Relaxed structures from a DFT study of the reaction MoO2Cl2 → MoO2Cl* + Cl* (dissociative adsorption) on bare rutile TiO2(110)

They can include metastable forms and reference structures, such as a clean host or a free molecule. Learned potentials proposed many of the starting structures, and made any amorphous part.

A slab (H12O78Ti36), relaxed in r2SCAN+rVV10 with the first 54 atoms held:
126
Lattice="10.9719 0 0 3.3121 10.4601 0 0 0 30" pbc="T T F"
H 0.693 0.504 6
H 3.074 2.247 6
H 5.455 3.991 6
H 7.835 5.734 6
H 10.216 7.477 6
H 12.597 9.221 6
H 6.201 1.511 6.433
O 2.484 1.582 6.391
O 4.865 3.325 6.391
H 8.581 3.255 6.433
H 10.962 4.998 6.433
O 7.245 5.068 6.391
H 2.371 6.741 6.433
O 9.626 6.812 6.391
H 4.751 8.485 6.433
O 12.007 8.555 6.391
H 7.132 10.228 6.433
O 3.415 10.299 6.391
O 6.676 0.872 7.001
O 9.057 2.615 7.001
O 11.438 4.358 7.001
O 2.846 6.102 7.001
O 5.227 7.845 7.001
O 7.608 9.588 7.001
Ti 0 0 8.27
Ti 5.486 0 8.27
O 9.032 0.152 8.27
O 4.321 1.591 8.27
Ti 2.381 1.743 8.27
Ti 7.867 1.743 8.27
O 11.413 1.895 8.27
O 6.701 3.335 8.27
Ti 4.761 3.487 8.27
Ti 10.247 3.487 8.27
O 2.821 3.639 8.27
O 9.082 5.078 8.27
Ti 1.656 5.23 8.27
Ti 7.142 5.23 8.27
O 5.202 5.382 8.27
O 11.463 6.821 8.27
Ti 4.037 6.973 8.27
Ti 9.523 6.973 8.27
O 7.583 7.125 8.27
O 2.871 8.565 8.27
Ti 6.417 8.717 8.27
Ti 11.903 8.717 8.27
O 9.963 8.869 8.27
O 5.252 10.308 8.27
O 6.676 0.872 9.538
O 9.057 2.615 9.538
O 11.438 4.358 9.538
O 2.846 6.102 9.538
O 5.227 7.845 9.538
O 7.608 9.588 9.538
O 2.402 1.73 10.308
O 4.782 3.474 10.308
O 7.163 5.217 10.308
O 9.544 6.961 10.309
O 11.924 8.704 10.308
O 3.333 10.447 10.308
Ti 1.231 0.833 11.469
Ti 3.612 2.577 11.468
Ti 5.994 4.318 11.469
Ti 8.375 6.061 11.469
Ti 10.752 7.809 11.469
Ti 13.137 9.546 11.469
O 8.644 0.692 11.554
O 4.74 1.03 11.564
O 11.026 2.435 11.554
O 7.121 2.773 11.565
O 2.434 4.178 11.554
O 9.501 4.516 11.564
O 4.815 5.922 11.554
O 11.882 6.259 11.565
O 7.195 7.665 11.554
O 3.29 8.003 11.565
O 9.576 9.408 11.553
O 5.671 9.746 11.565
Ti 6.709 0.838 11.689
Ti 9.092 2.577 11.689
Ti 11.469 4.327 11.688
Ti 2.879 6.067 11.689
Ti 5.262 7.808 11.689
Ti 7.639 9.555 11.689
O 2.396 1.736 12.846
O 4.776 3.48 12.846
O 7.157 5.223 12.846
O 9.538 6.966 12.847
O 11.918 8.71 12.846
O 3.327 10.453 12.846
O 6.698 0.853 13.53
O 9.079 2.596 13.53
O 11.459 4.34 13.53
O 2.868 6.083 13.53
O 5.249 7.826 13.53
O 7.63 9.57 13.53
Ti 2.399 1.732 14.642
Ti 4.779 3.475 14.642
Ti 7.16 5.218 14.642
Ti 9.541 6.961 14.642
Ti 11.921 8.705 14.642
Ti 3.33 10.448 14.642
O 9.08 0.097 14.968
O 4.309 1.618 14.958
Ti 7.884 1.73 15.018
O 11.461 1.841 14.967
O 6.69 3.361 14.959
Ti 10.265 3.473 15.017
O 2.87 3.584 14.967
O 9.071 5.105 14.959
Ti 1.673 5.217 15.018
O 5.251 5.328 14.968
O 11.451 6.848 14.959
Ti 4.055 6.959 15.018
O 7.631 7.071 14.968
O 2.86 8.591 14.958
Ti 6.435 8.703 15.018
O 10.012 8.814 14.968
O 5.241 10.335 14.958
Ti 8.816 10.446 15.017
O 6.693 0.86 16.079
O 9.074 2.603 16.079
O 11.454 4.346 16.079
O 2.863 6.09 16.079
O 5.244 7.833 16.079
O 7.624 9.577 16.079

A slab (Cl2H12MoO80Ti36), relaxed in r2SCAN+rVV10 with the first 54 atoms held:
131
Lattice="10.9719 0 0 3.3121 10.4601 0 0 0 30" pbc="T T F"
H 0.693 0.504 6
H 3.074 2.247 6
H 5.455 3.991 6
H 7.835 5.734 6
H 10.216 7.477 6
H 12.597 9.221 6
H 6.201 1.511 6.433
O 2.484 1.582 6.391
O 4.865 3.325 6.391
H 8.581 3.255 6.433
H 10.962 4.998 6.433
O 7.245 5.068 6.391
H 2.371 6.741 6.433
O 9.626 6.812 6.391
H 4.751 8.485 6.433
O 12.007 8.555 6.391
H 7.132 10.228 6.433
O 3.415 10.299 6.391
O 6.676 0.872 7.001
O 9.057 2.615 7.001
O 11.438 4.358 7.001
O 2.846 6.102 7.001
O 5.227 7.845 7.001
O 7.608 9.588 7.001
Ti 0 0 8.27
Ti 5.486 0 8.27
O 9.032 0.152 8.27
O 4.321 1.591 8.27
Ti 2.381 1.743 8.27
Ti 7.867 1.743 8.27
O 11.413 1.895 8.27
O 6.701 3.335 8.27
Ti 4.761 3.487 8.27
Ti 10.247 3.487 8.27
O 2.821 3.639 8.27
O 9.082 5.078 8.27
Ti 1.656 5.23 8.27
Ti 7.142 5.23 8.27
O 5.202 5.382 8.27
O 11.463 6.821 8.27
Ti 4.037 6.973 8.27
Ti 9.523 6.973 8.27
O 7.583 7.125 8.27
O 2.871 8.565 8.27
Ti 6.417 8.717 8.27
Ti 11.903 8.717 8.27
O 9.963 8.869 8.27
O 5.252 10.308 8.27
O 6.676 0.872 9.538
O 9.057 2.615 9.538
O 11.438 4.358 9.538
O 2.846 6.102 9.538
O 5.227 7.845 9.538
O 7.608 9.588 9.538
O 2.408 1.753 10.297
O 4.778 3.482 10.317
O 7.141 5.219 10.299
O 9.537 6.975 10.295
O 11.912 8.72 10.307
O 3.321 10.458 10.294
Ti 1.248 0.886 11.414
Ti 8.313 6.071 11.417
O 9.504 4.518 11.529
O 11.872 6.266 11.53
Ti 10.717 7.842 11.471
O 3.288 8.013 11.531
Ti 13.111 9.6 11.47
O 5.669 9.744 11.531
O 8.64 0.704 11.565
O 4.741 1.022 11.564
O 11.023 2.453 11.551
Ti 3.64 2.659 11.575
O 7.13 2.771 11.567
O 2.412 4.192 11.562
Ti 5.91 4.314 11.572
Ti 11.443 4.347 11.574
O 4.807 5.946 11.562
O 7.18 7.673 11.553
Ti 5.243 7.84 11.6
O 9.567 9.417 11.564
Ti 6.682 0.874 11.689
Ti 9.064 2.613 11.693
Ti 2.848 6.114 11.668
Ti 7.62 9.59 11.683
O 2.394 1.692 12.819
O 7.198 5.214 12.823
O 9.537 6.969 12.84
O 11.919 8.71 12.846
O 3.326 10.451 12.837
O 4.776 3.483 12.851
O 6.683 0.876 13.545
O 9.07 2.632 13.546
O 11.407 4.395 13.502
O 2.823 6.152 13.512
O 5.212 7.88 13.512
O 7.603 9.592 13.539
Ti 0.01 0.008 14.627
Ti 2.394 1.747 14.612
Ti 7.15 5.221 14.616
Ti 9.519 6.98 14.629
Ti 11.916 8.716 14.643
O 2.776 3.602 14.762
Ti 12.525 5.181 14.801
O 5.267 5.422 14.792
O 11.439 1.855 14.931
Ti 4.136 7.054 14.862
O 7.623 7.095 14.938
Ti 5.504 0.017 15.018
O 9.068 0.115 14.96
O 4.272 1.633 14.992
Ti 7.864 1.746 15.022
O 6.688 3.399 14.994
Ti 10.225 3.473 15.024
O 9.079 5.128 14.975
O 11.464 6.859 14.961
O 2.846 8.586 14.973
Ti 6.456 8.753 15.01
O 10.005 8.833 14.964
O 5.221 10.339 14.966
Ti 4.733 3.529 15.055
O 11.505 4.348 16.03
O 5.232 7.826 16.043
O 6.679 0.884 16.089
O 9.066 2.612 16.095
O 2.962 5.963 16.111
O 7.627 9.59 16.086
O 4.414 3.926 16.805
Mo 3.313 5.116 17.785
O 4.478 5.932 18.634
Cl 12.426 6.275 18.555
Cl 2.606 3.306 18.984

A slab (Cl2H12MoO80Ti36), relaxed in r2SCAN+rVV10 with the first 54 atoms held:
131
Lattice="10.9719 0 0 3.3121 10.4601 0 0 0 30" pbc="T T F"
H 0.693 0.504 6
H 3.074 2.247 6
H 5.455 3.991 6
H 7.835 5.734 6
H 10.216 7.477 6
H 12.597 9.221 6
H 6.201 1.511 6.433
O 2.484 1.582 6.391
O 4.865 3.325 6.391
H 8.581 3.255 6.433
H 10.962 4.998 6.433
O 7.245 5.068 6.391
H 2.371 6.741 6.433
O 9.626 6.812 6.391
H 4.751 8.485 6.433
O 12.007 8.555 6.391
H 7.132 10.228 6.433
O 3.415 10.299 6.391
O 6.676 0.872 7.001
O 9.057 2.615 7.001
O 11.438 4.358 7.001
O 2.846 6.102 7.001
O 5.227 7.845 7.001
O 7.608 9.588 7.001
Ti 0 0 8.27
Ti 5.486 0 8.27
O 9.032 0.152 8.27
O 4.321 1.591 8.27
Ti 2.381 1.743 8.27
Ti 7.867 1.743 8.27
O 11.413 1.895 8.27
O 6.701 3.335 8.27
Ti 4.761 3.487 8.27
Ti 10.247 3.487 8.27
O 2.821 3.639 8.27
O 9.082 5.078 8.27
Ti 1.656 5.23 8.27
Ti 7.142 5.23 8.27
O 5.202 5.382 8.27
O 11.463 6.821 8.27
Ti 4.037 6.973 8.27
Ti 9.523 6.973 8.27
O 7.583 7.125 8.27
O 2.871 8.565 8.27
Ti 6.417 8.717 8.27
Ti 11.903 8.717 8.27
O 9.963 8.869 8.27
O 5.252 10.308 8.27
O 6.676 0.872 9.538
O 9.057 2.615 9.538
O 11.438 4.358 9.538
O 2.846 6.102 9.538
O 5.227 7.845 9.538
O 7.608 9.588 9.538
O 2.408 1.735 10.312
O 4.776 3.469 10.313
O 7.158 5.214 10.304
O 9.544 6.963 10.304
O 11.922 8.703 10.304
O 3.338 10.451 10.304
O 8.645 0.694 11.545
Ti 1.248 0.842 11.473
Ti 3.614 2.574 11.506
Ti 5.981 4.303 11.473
Ti 8.369 6.054 11.454
O 7.193 7.665 11.545
Ti 10.755 7.805 11.466
O 9.576 9.409 11.546
Ti 13.146 9.549 11.454
O 4.742 1.027 11.574
O 11.024 2.438 11.553
O 7.122 2.771 11.565
O 2.431 4.182 11.562
O 9.5 4.515 11.556
O 4.812 5.925 11.553
O 11.882 6.261 11.557
O 3.292 8.004 11.556
O 5.673 9.745 11.565
Ti 6.713 0.832 11.679
Ti 9.092 2.576 11.684
Ti 11.468 4.325 11.68
Ti 2.88 6.067 11.68
Ti 5.262 7.807 11.683
Ti 7.64 9.551 11.679
O 7.166 5.23 12.835
O 9.538 6.966 12.843
O 11.918 8.71 12.843
O 3.317 10.447 12.835
O 2.387 1.729 12.851
O 4.785 3.487 12.851
O 6.716 0.839 13.527
O 9.079 2.597 13.531
O 11.441 4.356 13.527
O 2.859 6.106 13.527
O 5.248 7.827 13.531
O 7.638 9.549 13.527
Ti 7.163 5.22 14.625
Ti 9.539 6.961 14.635
Ti 11.919 8.707 14.634
Ti 3.326 10.446 14.625
Ti 2.39 1.725 14.68
Ti 4.785 3.482 14.679
O 4.318 1.606 14.873
O 11.435 1.832 14.932
O 6.714 3.37 14.923
O 2.86 3.596 14.884
O 5.266 5.349 14.932
O 5.224 10.314 14.923
O 9.07 0.093 14.977
Ti 7.883 1.728 15.01
Ti 10.261 3.472 15.01
O 9.079 5.109 14.968
Ti 1.666 5.222 14.991
O 11.451 6.848 14.971
Ti 4.051 6.962 15.01
O 7.637 7.078 14.977
O 2.852 8.584 14.968
Ti 6.433 8.699 15.01
O 10.01 8.815 14.98
Ti 8.816 10.441 14.989
O 6.663 0.885 16.077
O 9.072 2.603 16.08
O 11.481 4.32 16.077
O 2.878 6.055 16.077
O 5.242 7.833 16.08
O 7.607 9.611 16.076
O 2.495 1.789 16.99
O 4.691 3.402 16.992
Mo 3.597 2.589 17.995
Cl 4.686 1.104 19.233
Cl 2.519 4.056 19.263

A slab (Cl2H12MoO80Ti36), relaxed in r2SCAN+rVV10 with the first 54 atoms held:
131
Lattice="10.9719 0 0 3.3121 10.4601 0 0 0 30" pbc="T T F"
H 0.693 0.504 6
H 3.074 2.247 6
H 5.455 3.991 6
H 7.835 5.734 6
H 10.216 7.477 6
H 12.597 9.221 6
H 6.201 1.511 6.433
O 2.484 1.582 6.391
O 4.865 3.325 6.391
H 8.581 3.255 6.433
H 10.962 4.998 6.433
O 7.245 5.068 6.391
H 2.371 6.741 6.433
O 9.626 6.812 6.391
H 4.751 8.485 6.433
O 12.007 8.555 6.391
H 7.132 10.228 6.433
O 3.415 10.298 6.391
O 6.676 0.872 7.001
O 9.057 2.615 7.001
O 11.438 4.358 7.001
O 2.846 6.102 7.001
O 5.227 7.845 7.001
O 7.608 9.588 7.001
Ti 0 0 8.27
Ti 5.486 0 8.27
O 9.032 0.152 8.27
O 4.321 1.591 8.27
Ti 2.381 1.743 8.27
Ti 7.867 1.743 8.27
O 11.413 1.895 8.27
O 6.701 3.335 8.27
Ti 4.761 3.487 8.27
Ti 10.247 3.487 8.27
O 2.822 3.639 8.27
O 9.082 5.078 8.27
Ti 1.656 5.23 8.27
Ti 7.142 5.23 8.27
O 5.202 5.382 8.27
O 11.463 6.821 8.27
Ti 4.037 6.973 8.27
Ti 9.523 6.973 8.27
O 7.583 7.125 8.27
O 2.871 8.565 8.27
Ti 6.417 8.717 8.27
Ti 11.903 8.717 8.27
O 9.964 8.869 8.27
O 5.252 10.308 8.27
O 6.676 0.872 9.538
O 9.057 2.615 9.538
O 11.438 4.358 9.538
O 2.846 6.102 9.538
O 5.227 7.845 9.538
O 7.608 9.588 9.538
O 2.397 1.726 10.296
O 4.795 3.486 10.296
O 7.16 5.222 10.314
O 9.529 6.952 10.297
O 11.931 8.708 10.296
O 3.335 10.445 10.312
Ti 3.617 2.638 11.407
Ti 10.694 7.821 11.407
O 8.64 0.692 11.537
Ti 1.213 0.862 11.485
O 4.752 1.03 11.546
O 11.027 2.44 11.537
O 2.425 4.184 11.532
O 11.878 6.248 11.546
O 9.574 9.419 11.532
Ti 13.112 9.578 11.486
Ti 6.679 0.871 11.572
O 7.124 2.756 11.557
Ti 6.027 4.4 11.577
Ti 11.45 4.362 11.572
O 9.517 4.508 11.557
O 4.798 5.932 11.561
Ti 8.286 6.054 11.577
O 7.191 7.685 11.561
O 3.289 8 11.567
O 5.675 9.748 11.567
Ti 9.078 2.599 11.676
Ti 2.864 6.094 11.686
Ti 5.241 7.838 11.683
Ti 7.623 9.577 11.686
O 2.406 1.74 12.83
O 4.759 3.471 12.829
O 7.158 5.223 12.844
O 9.552 6.981 12.83
O 11.912 8.701 12.83
O 3.326 10.456 12.86
O 6.697 0.85 13.508
O 9.084 2.59 13.524
O 11.463 4.34 13.508
O 2.847 6.08 13.537
O 5.239 7.84 13.534
O 7.639 9.589 13.538
Ti 2.409 1.732 14.616
Ti 4.782 3.485 14.618
Ti 9.53 6.962 14.619
Ti 11.918 8.695 14.615
Ti 3.323 10.458 14.686
Ti 7.765 1.664 14.822
Ti 10.365 3.568 14.822
O 9.057 0.112 14.917
O 4.314 1.615 14.948
O 11.456 1.868 14.917
O 6.698 3.329 14.893
O 9.1 5.089 14.893
O 5.227 5.322 14.929
O 11.454 6.844 14.948
O 7.645 7.092 14.929
O 2.853 8.587 14.936
O 5.249 10.341 14.936
O 2.872 3.591 14.952
Ti 1.714 5.245 15.019
Ti 4.063 6.973 15.005
Ti 6.422 8.7 15.005
O 10.005 8.815 14.952
Ti 8.779 10.418 15.018
Ti 7.162 5.215 15.132
O 6.715 0.867 16.034
O 11.442 4.329 16.034
O 9.099 2.569 16.146
O 2.874 6.1 16.088
O 5.244 7.834 16.076
O 7.613 9.571 16.088
Cl 7.204 5.158 17.349
Cl 10.92 0.083 17.564
Mo 9.56 1.939 17.839
O 8.197 1.514 18.718
O 10.374 3.109 18.72

A slab (Cl2H12MoO80Ti36), relaxed in r2SCAN+rVV10 with the first 54 atoms held:
131
Lattice="10.9719 0 0 3.3121 10.4601 0 0 0 30" pbc="T T F"
H 0.693 0.504 6
H 3.074 2.247 6
H 5.455 3.991 6
H 7.835 5.734 6
H 10.216 7.477 6
H 12.597 9.221 6
H 6.201 1.511 6.433
O 2.484 1.582 6.391
O 4.865 3.325 6.391
H 8.581 3.255 6.433
H 10.962 4.998 6.433
O 7.245 5.068 6.391
H 2.371 6.741 6.433
O 9.626 6.812 6.391
H 4.751 8.485 6.433
O 12.007 8.555 6.391
H 7.132 10.228 6.433
O 3.415 10.298 6.391
O 6.676 0.872 7.001
O 9.057 2.615 7.001
O 11.438 4.358 7.001
O 2.846 6.102 7.001
O 5.227 7.845 7.001
O 7.608 9.588 7.001
Ti 0 0 8.27
Ti 5.486 0 8.27
O 9.032 0.152 8.27
O 4.321 1.591 8.27
Ti 2.381 1.743 8.27
Ti 7.867 1.743 8.27
O 11.413 1.895 8.27
O 6.701 3.335 8.27
Ti 4.761 3.487 8.27
Ti 10.247 3.487 8.27
O 2.822 3.639 8.27
O 9.082 5.078 8.27
Ti 1.656 5.23 8.27
Ti 7.142 5.23 8.27
O 5.202 5.382 8.27
O 11.463 6.821 8.27
Ti 4.037 6.973 8.27
Ti 9.523 6.973 8.27
O 7.583 7.125 8.27
O 2.871 8.565 8.27
Ti 6.417 8.717 8.27
Ti 11.903 8.717 8.27
O 9.964 8.869 8.27
O 5.252 10.308 8.27
O 6.676 0.872 9.538
O 9.057 2.615 9.538
O 11.438 4.358 9.538
O 2.846 6.102 9.538
O 5.227 7.845 9.538
O 7.608 9.588 9.538
O 2.376 1.725 10.299
O 4.782 3.49 10.288
O 7.159 5.234 10.303
O 9.523 6.961 10.289
O 11.933 8.728 10.293
O 3.337 10.459 10.323
Ti 3.585 2.602 11.389
Ti 10.707 7.851 11.375
O 8.63 0.708 11.535
O 4.751 1.029 11.541
Ti 9.047 2.599 11.537
O 7.128 2.765 11.523
O 2.417 4.193 11.543
Ti 6.001 4.41 11.549
Ti 11.461 4.375 11.518
O 9.51 4.513 11.548
O 11.881 6.256 11.511
O 9.571 9.429 11.546
Ti 13.159 9.612 11.528
Ti 1.181 0.859 11.602
Ti 6.676 0.87 11.636
O 11.018 2.461 11.555
O 4.783 5.934 11.569
Ti 8.278 6.062 11.581
O 7.181 7.69 11.565
O 3.285 7.994 11.565
O 5.672 9.742 11.574
Ti 2.848 6.102 11.696
Ti 5.232 7.846 11.68
Ti 7.61 9.581 11.67
O 2.433 1.732 12.835
O 4.788 3.463 12.806
O 7.146 5.229 12.832
O 9.553 6.99 12.821
O 11.913 8.673 12.832
O 3.309 10.452 12.869
O 6.701 0.889 13.533
O 9.02 2.605 13.472
O 11.462 4.447 13.482
O 5.209 7.832 13.543
O 7.631 9.596 13.536
O 2.796 6.102 13.567
Ti 10.188 3.612 14.488
Ti 4.795 3.473 14.581
Ti 9.512 6.995 14.602
Ti 11.908 8.681 14.608
Ti 2.411 1.747 14.678
O 11.447 1.932 14.73
O 2.877 3.647 14.819
O 9 0.096 14.86
O 4.337 1.639 14.912
Ti 7.797 1.665 14.926
O 6.712 3.353 14.921
O 9.086 5.108 14.852
O 5.212 5.335 14.926
O 7.632 7.112 14.922
O 9.999 8.831 14.937
O 5.227 10.343 14.92
Ti 14.276 10.446 14.904
Ti 1.705 5.221 15.026
O 11.417 6.814 15
Ti 4.054 6.975 15.009
O 2.832 8.583 14.987
Ti 6.411 8.714 14.995
Ti 8.769 10.432 15.002
Ti 7.114 5.238 15.136
O 9.242 2.596 16.037
O 6.696 0.875 16.064
O 11.39 4.08 16.069
O 2.843 6.06 16.095
O 5.231 7.835 16.071
O 7.598 9.594 16.074
O 10.797 0.541 16.771
Mo 10.874 2.344 16.982
Cl 2.299 2.04 17.254
Cl 7.221 5.213 17.343
O 10.526 2.677 18.577
